Relaxed structures from a DFT study of Sc on Si's site in Si (Fd-3m)

They can include metastable forms, forms that only their symmetry keeps from distorting, and reference structures, such as a clean host or a free molecule. Many lattices were held, and may come from another functional. Learned potentials proposed many of the starting structures, and made any amorphous part.

A supercell with the defect (1 Sc and 215 Si atoms, charge -1), relaxed in r2SCAN:
216
Lattice="16.3327 0 0 0 0 16.3327 0 -16.3327 0" pbc="T T T"
Si 0.68 -15.653 0.681
Si 6.121 -15.653 0.678
Si 11.569 -15.652 0.683
Si 3.402 -12.93 0.681
Si 8.847 -12.93 0.683
Si 14.291 -12.93 0.683
Si 0.684 -10.205 0.677
Si 6.125 -10.207 0.681
Si 11.569 -10.208 0.683
Si 3.416 -7.524 0.719
Si 8.846 -7.487 0.681
Si 14.294 -7.482 0.677
Si 0.642 -4.75 0.719
Si 6.165 -4.773 0.721
Si 11.569 -4.764 0.681
Si 3.394 -2.001 0.721
Si 8.846 -2.045 0.678
Si 14.292 -2.041 0.681
Si 4.765 -14.289 2.044
Si 10.207 -14.292 2.043
Si 15.653 -14.292 2.041
Si 2.041 -11.57 2.043
Si 7.486 -11.568 2.041
Si 12.932 -11.567 2.042
Si 10.207 -8.846 2.041
Si 15.655 -8.844 2.038
Si 2.045 -6.121 2.036
Si 12.929 -6.125 2.043
Si 4.763 -3.404 2.038
Si 10.21 -3.402 2.044
Si 7.484 -0.682 2.039
Si 12.931 -0.68 2.041
Si 4.756 -8.879 2.074
Si 7.519 -6.116 2.074
Si 15.62 -3.411 2.074
Si 2.05 -0.648 2.074
Si 8.845 -15.654 3.402
Si 14.291 -15.653 3.402
Si 3.402 -15.629 3.427
Si 0.678 -12.93 3.402
Si 6.126 -12.93 3.403
Si 11.569 -12.93 3.403
Si 3.403 -10.232 3.426
Si 8.846 -10.208 3.402
Si 14.293 -10.206 3.401
Si 0.684 -7.482 3.4
Si 6.125 -7.487 3.402
Si 11.569 -7.488 3.402
Si 3.403 -4.763 3.403
Si 8.87 -4.764 3.427
Si 14.267 -4.764 3.426
Si 0.68 -2.041 3.402
Si 6.122 -2.044 3.402
Si 11.569 -2.04 3.403
Si 2.039 -14.279 4.774
Si 7.487 -14.292 4.763
Si 12.931 -14.291 4.763
Si 4.766 -11.58 4.775
Si 10.208 -11.568 4.763
Si 15.651 -11.567 4.762
Si 2.041 -8.848 4.764
Si 7.486 -8.847 4.762
Si 12.932 -8.848 4.762
Si 4.765 -6.125 4.763
Si 10.22 -6.127 4.774
Si 15.651 -6.125 4.764
Si 2.041 -3.402 4.763
Si 7.488 -3.401 4.765
Si 12.919 -3.4 4.775
Si 4.765 -0.678 4.765
Si 10.207 -0.679 4.762
Si 15.652 -0.68 4.762
Si 0.678 -15.652 6.125
Si 6.126 -15.652 6.125
Si 11.569 -15.652 6.125
Si 3.403 -12.931 6.126
Si 8.847 -12.93 6.125
Si 14.291 -12.93 6.125
Si 0.678 -10.208 6.124
Si 6.126 -10.209 6.125
Si 11.569 -10.208 6.125
Si 3.402 -7.486 6.125
Si 8.847 -7.488 6.125
Si 14.291 -7.488 6.124
Si 0.68 -4.764 6.125
Si 6.125 -4.764 6.125
Si 11.568 -4.764 6.126
Si 3.403 -2.041 6.125
Si 8.847 -2.04 6.125
Si 14.29 -2.04 6.125
Si 4.766 -14.281 7.476
Si 10.208 -14.291 7.486
Si 15.651 -14.292 7.487
Si 2.039 -11.579 7.474
Si 7.487 -11.568 7.487
Si 12.931 -11.568 7.486
Si 4.765 -8.849 7.484
Si 10.207 -8.848 7.487
Si 15.653 -8.846 7.486
Si 2.042 -6.125 7.486
Si 7.488 -6.126 7.484
Si 12.919 -6.127 7.474
Si 4.764 -3.402 7.487
Si 10.217 -3.401 7.476
Si 15.65 -3.402 7.484
Si 2.041 -0.678 7.484
Si 7.486 -0.68 7.486
Si 12.931 -0.679 7.487
Si 8.846 -15.653 8.848
Si 14.292 -15.654 8.849
Si 3.402 -15.631 8.826
Si 0.678 -12.93 8.847
Si 6.126 -12.931 8.847
Si 11.569 -12.93 8.847
Si 3.402 -10.232 8.824
Si 8.845 -10.207 8.849
Si 14.291 -10.208 8.847
Si 0.68 -7.487 8.848
Si 6.121 -7.483 8.848
Si 11.569 -7.488 8.847
Si 3.402 -4.764 8.849
Si 8.868 -4.764 8.826
Si 14.267 -4.764 8.824
Si 0.683 -2.045 8.848
Si 6.125 -2.041 8.848
Si 11.568 -2.04 8.847
Si 2.041 -14.289 10.205
Si 7.486 -14.292 10.208
Si 12.931 -14.292 10.207
Si 4.765 -11.571 10.205
Si 10.207 -11.568 10.207
Si 15.652 -11.568 10.208
Si 2.05 -8.879 10.175
Si 7.484 -8.844 10.21
Si 12.931 -8.847 10.208
Si 4.764 -6.122 10.212
Si 10.21 -6.126 10.205
Si 15.62 -6.117 10.175
Si 2.045 -3.403 10.212
Si 7.516 -3.41 10.178
Si 12.928 -3.401 10.206
Si 4.756 -0.651 10.178
Si 10.207 -0.68 10.208
Si 15.655 -0.682 10.21
Si 3.394 -7.526 11.529
Si 0.641 -4.773 11.529
Si 6.16 -4.75 11.534
Si 3.417 -2.007 11.534
Si 0.683 -15.654 11.572
Si 6.125 -15.653 11.568
Si 11.568 -15.652 11.567
Si 3.402 -12.931 11.569
Si 8.847 -12.931 11.567
Si 14.29 -12.93 11.567
Si 0.679 -10.207 11.569
Si 6.122 -10.207 11.572
Si 11.569 -10.209 11.567
Si 8.845 -7.483 11.572
Si 14.292 -7.487 11.569
Si 11.568 -4.764 11.569
Si 8.846 -2.041 11.568
Si 14.292 -2.044 11.572
Si 1.901 -6.265 12.783
Si 4.889 -3.278 12.805
Si 4.764 -14.292 12.929
Si 10.217 -14.282 12.928
Si 15.65 -14.289 12.929
Si 2.041 -11.569 12.929
Si 7.488 -11.571 12.929
Si 12.919 -11.581 12.928
Si 15.62 -8.88 12.938
Si 4.762 -8.843 12.931
Si 10.21 -8.849 12.929
Si 7.482 -6.122 12.93
Si 12.93 -6.125 12.929
Si 10.207 -3.402 12.929
Si 15.656 -3.404 12.931
Si 2.045 -0.684 12.93
Si 7.516 -0.651 12.937
Si 12.928 -0.678 12.929
Si 3.402 -15.654 14.291
Si 8.868 -15.631 14.291
Si 14.267 -15.629 14.291
Si 0.68 -12.93 14.291
Si 6.125 -12.931 14.291
Si 11.568 -12.931 14.291
Si 3.403 -10.208 14.291
Si 8.87 -10.232 14.291
Si 14.267 -10.232 14.291
Si 0.642 -7.525 14.278
Si 6.165 -7.526 14.3
Si 11.569 -7.486 14.291
Sc 3.384 -4.782 14.309
Si 8.845 -4.764 14.292
Si 14.291 -4.764 14.291
Si 0.641 -2.002 14.3
Si 6.16 -2.007 14.277
Si 11.568 -2.041 14.291
Si 7.518 -8.879 15.644
Si 2.045 -8.842 15.649
Si 15.657 -6.121 15.649
Si 7.482 -3.403 15.649
Si 4.764 -0.684 15.649
Si 15.62 -0.648 15.644
Si 2.042 -14.291 15.652
Si 7.488 -14.289 15.653
Si 12.919 -14.28 15.655
Si 4.765 -11.569 15.652
Si 10.22 -11.58 15.655
Si 15.651 -11.57 15.652
Si 12.929 -8.848 15.652
Si 10.208 -6.125 15.652
Si 12.931 -3.402 15.652
Si 10.21 -0.678 15.653
Si 4.91 -6.264 15.792
Si 1.902 -3.256 15.792
